Relaxed structures from a DFT study of gaseous SeO2F2; name: difluorodioxoselenium

They can include metastable forms and fragments. An ion may have rearranged or come apart. Learned potentials proposed many of the starting structures.

The neutral form of SeO2F2 (2 F, 2 O and 1 Se atoms, singlet), relaxed in ωB97X-D3(BJ):
5
pbc="F F F"
Se 0.157 0.064 -0.052
O 1.164 -0.96 -0.689
O 0.403 1.601 0.162
F -0.391 -0.584 1.41
F -1.333 -0.12 -0.83

The cation of SeO2F2 (2 F, 2 O and 1 Se atoms, charge +1, doublet), relaxed in ωB97X-D3(BJ):
5
pbc="F F F"
Se 0.036 0.13 0.008
O 1.145 -0.939 -0.732
O 0.51 1.609 0.067
F -0.315 -0.614 1.433
F -1.376 -0.186 -0.776

The anion of SeO2F2 (2 F, 2 O and 1 Se atoms, charge -1, doublet), relaxed in ωB97X-D3(BJ):
5
pbc="F F F"
Se 0.032 -0.089 0.016
O -1.466 0.204 -0.501
O 0.96 1.206 0.249
F 0.803 -0.759 -1.582
F -0.33 -0.562 1.817
